Relaxed structures: VAl12

Films of VAl12 with (001) faces were cut to different thicknesses. Each has the bulk's composition, and bare surfaces. The in-plane lattice was held at the bulk's, and all atoms relaxed.

VAl12 (Im-3), relaxed in r2SCAN+rVV10:
{"group": "Im-3", "cell": {"a": 7.512}, "sites": [["Al", "24g", 0, 0.3041, 0.1861], ["V", "2a", 0, 0, 0]]}

The (001) surface of VAl12 (Im-3), 3.8 Å film, spin-polarized, relaxed in r2SCAN:
13
Lattice="7.5232 0 0 0 7.5232 0 0 0 15.92" pbc="T T F"
Al 1.333 0 6.579
Al 6.19 0 6.579
Al 3.762 1.33 6.624
Al 3.762 6.193 6.624
Al 1.476 2.363 7.96
Al 6.047 2.363 7.96
V 3.762 3.762 7.96
Al 1.476 5.161 7.96
Al 6.047 5.161 7.96
Al 1.333 0 9.341
Al 6.19 0 9.341
Al 3.762 1.33 9.296
Al 3.762 6.193 9.296

The (001) surface of VAl12 (Im-3), 3.8 Å film, spin-polarized, relaxed in PBEsol:
13
Lattice="7.5177 0 0 0 7.5177 0 0 0 15.92" pbc="T T F"
Al 1.334 0 6.583
Al 6.183 0 6.583
Al 3.759 1.389 6.611
Al 3.759 6.129 6.611
Al 1.479 2.391 7.96
Al 6.038 2.391 7.96
V 3.759 3.759 7.96
Al 1.479 5.126 7.96
Al 6.038 5.126 7.96
Al 1.334 0 9.337
Al 6.183 0 9.337
Al 3.759 1.389 9.309
Al 3.759 6.129 9.309

The (001) surface of VAl12 (Im-3), 3.8 Å film, spin-polarized, relaxed in r2SCAN+rVV10:
13
Lattice="7.5119 0 0 0 7.5119 0 0 0 15.92" pbc="T T F"
Al 1.33 0 6.58
Al 6.182 0 6.58
Al 3.756 1.332 6.624
Al 3.756 6.18 6.624
Al 1.471 2.361 7.96
Al 6.041 2.361 7.96
V 3.756 3.756 7.96
Al 1.471 5.15 7.96
Al 6.041 5.15 7.96
Al 1.33 0 9.34
Al 6.182 0 9.34
Al 3.756 1.332 9.296
Al 3.756 6.18 9.296

The (001) surface of VAl12 (Im-3), 7.5 Å film, spin-polarized, relaxed in r2SCAN:
26
Lattice="7.5232 0 0 0 7.5232 0 0 0 19.6789" pbc="T T F"
Al 1.32 0 6.718
Al 6.203 0 6.718
Al 3.762 1.377 6.735
Al 3.762 6.146 6.735
Al 1.456 2.409 7.91
Al 6.067 2.409 7.91
Al 1.456 5.114 7.91
Al 6.067 5.114 7.91
V 3.762 3.762 7.972
Al 1.397 0 9.435
Al 6.126 0 9.435
Al 3.762 1.475 9.437
Al 3.762 6.049 9.437
Al 0 2.287 10.242
Al 2.364 3.762 10.244
Al 5.159 3.762 10.244
Al 0 5.236 10.242
V 0 0 11.707
Al 2.306 1.353 11.769
Al 5.218 1.353 11.769
Al 2.306 6.17 11.769
Al 5.218 6.17 11.769
Al 0 2.385 12.944
Al 0 5.139 12.944
Al 2.442 3.762 12.961
Al 5.081 3.762 12.961

The (001) surface of VAl12 (Im-3), 7.5 Å film, spin-polarized, relaxed in PBEsol:
26
Lattice="7.5177 0 0 0 7.5177 0 0 0 19.6789" pbc="T T F"
Al 1.319 0 6.719
Al 6.198 0 6.719
Al 3.759 1.409 6.718
Al 3.759 6.109 6.718
Al 1.465 2.412 7.907
Al 6.053 2.412 7.907
Al 1.465 5.106 7.907
Al 6.053 5.106 7.907
V 3.759 3.759 7.988
Al 1.392 0 9.436
Al 6.126 0 9.436
Al 3.759 1.468 9.431
Al 3.759 6.05 9.431
Al 0 2.291 10.248
Al 2.367 3.759 10.243
Al 5.151 3.759 10.243
Al 0 5.227 10.248
V 0 0 11.691
Al 2.294 1.347 11.772
Al 5.224 1.347 11.772
Al 2.294 6.17 11.772
Al 5.224 6.17 11.772
Al 0 2.35 12.961
Al 2.439 3.759 12.96
Al 5.078 3.759 12.96
Al 0 5.167 12.961

The (001) surface of VAl12 (Im-3), 7.5 Å film, spin-polarized, relaxed in r2SCAN+rVV10:
26
Lattice="7.5119 0 0 0 7.5119 0 0 0 19.6789" pbc="T T F"
Al 1.318 0 6.717
Al 6.194 0 6.717
Al 3.756 1.378 6.734
Al 3.756 6.134 6.734
Al 1.453 2.406 7.91
Al 6.059 2.406 7.91
Al 1.453 5.106 7.91
Al 6.059 5.106 7.91
V 3.756 3.756 7.976
Al 1.395 0 9.434
Al 6.117 0 9.434
Al 3.756 1.47 9.435
Al 3.756 6.042 9.435
Al 0 2.286 10.244
Al 2.361 3.756 10.245
Al 5.151 3.756 10.245
Al 0 5.226 10.244
V 0 0 11.703
Al 2.303 1.35 11.769
Al 5.209 1.35 11.769
Al 2.303 6.162 11.769
Al 5.209 6.162 11.769
Al 0 2.378 12.945
Al 0 5.134 12.945
Al 2.438 3.756 12.962
Al 5.074 3.756 12.962

The (001) surface of VAl12 (Im-3), 11.3 Å film, relaxed in r2SCAN:
39
Lattice="7.5232 0 0 0 7.5232 0 0 0 23.4378" pbc="T T F"
Al 1.313 0 6.735
Al 6.21 0 6.735
Al 3.762 1.387 6.739
Al 3.762 6.136 6.739
Al 1.481 2.412 7.94
Al 6.042 2.412 7.94
V 3.762 3.762 7.949
Al 1.481 5.111 7.94
Al 6.042 5.111 7.94
Al 3.762 1.496 9.432
Al 3.762 6.028 9.432
Al 1.408 0 9.472
Al 6.115 0 9.472
Al 0 2.303 10.312
Al 2.357 3.762 10.262
Al 5.166 3.762 10.262
Al 0 5.22 10.312
V 0 0 11.719
Al 2.28 1.4 11.719
Al 5.244 1.4 11.719
Al 2.28 6.123 11.719
Al 5.244 6.123 11.719
Al 0 2.303 13.125
Al 0 5.22 13.125
Al 2.357 3.762 13.176
Al 5.166 3.762 13.176
Al 1.408 0 13.966
Al 6.115 0 13.966
Al 3.762 1.496 14.005
Al 3.762 6.028 14.005
Al 1.481 2.412 15.498
Al 6.042 2.412 15.498
V 3.762 3.762 15.489
Al 1.481 5.111 15.498
Al 6.042 5.111 15.498
Al 1.313 0 16.703
Al 6.21 0 16.703
Al 3.762 1.387 16.699
Al 3.762 6.136 16.699

The (001) surface of VAl12 (Im-3), 11.3 Å film, relaxed in PBEsol:
39
Lattice="7.5177 0 0 0 7.5177 0 0 0 23.4378" pbc="T T F"
Al 1.313 0 6.731
Al 6.205 0 6.731
Al 3.759 1.406 6.718
Al 3.759 6.111 6.718
Al 1.467 2.417 7.93
Al 6.051 2.417 7.93
Al 1.467 5.101 7.93
Al 6.051 5.101 7.93
V 3.759 3.759 7.957
Al 3.759 1.484 9.415
Al 3.759 6.034 9.415
Al 1.396 0 9.463
Al 6.121 0 9.463
Al 0 2.311 10.322
Al 2.364 3.759 10.266
Al 5.153 3.759 10.266
Al 0 5.207 10.322
V 0 0 11.719
Al 2.293 1.389 11.719
Al 5.225 1.389 11.719
Al 2.293 6.128 11.719
Al 5.225 6.128 11.719
Al 0 2.311 13.116
Al 0 5.207 13.116
Al 2.364 3.759 13.172
Al 5.153 3.759 13.172
Al 1.396 0 13.975
Al 6.121 0 13.975
Al 3.759 1.484 14.023
Al 3.759 6.034 14.023
Al 1.467 2.417 15.508
Al 6.051 2.417 15.508
V 3.759 3.759 15.48
Al 1.467 5.101 15.508
Al 6.051 5.101 15.508
Al 1.313 0 16.707
Al 6.205 0 16.707
Al 3.759 1.406 16.72
Al 3.759 6.111 16.72

The (001) surface of VAl12 (Im-3), 11.3 Å film, relaxed in r2SCAN+rVV10:
39
Lattice="7.5119 0 0 0 7.5119 0 0 0 23.4378" pbc="T T F"
Al 1.311 0 6.735
Al 6.201 0 6.735
Al 3.756 1.389 6.734
Al 3.756 6.123 6.734
Al 1.476 2.409 7.942
Al 6.036 2.409 7.942
V 3.756 3.756 7.95
Al 1.476 5.103 7.942
Al 6.036 5.103 7.942
Al 3.756 1.49 9.428
Al 3.756 6.021 9.428
Al 1.404 0 9.471
Al 6.108 0 9.471
Al 0 2.302 10.316
Al 2.356 3.756 10.264
Al 5.156 3.756 10.264
Al 0 5.21 10.316
V 0 0 11.719
Al 2.281 1.396 11.719
Al 5.231 1.396 11.719
Al 2.281 6.116 11.719
Al 5.231 6.116 11.719
Al 0 2.302 13.122
Al 0 5.21 13.122
Al 2.356 3.756 13.174
Al 5.156 3.756 13.174
Al 1.404 0 13.967
Al 6.108 0 13.967
Al 3.756 1.49 14.01
Al 3.756 6.021 14.01
Al 1.476 2.409 15.496
Al 6.036 2.409 15.496
V 3.756 3.756 15.488
Al 1.476 5.103 15.496
Al 6.036 5.103 15.496
Al 1.311 0 16.703
Al 6.201 0 16.703
Al 3.756 1.389 16.704
Al 3.756 6.123 16.704
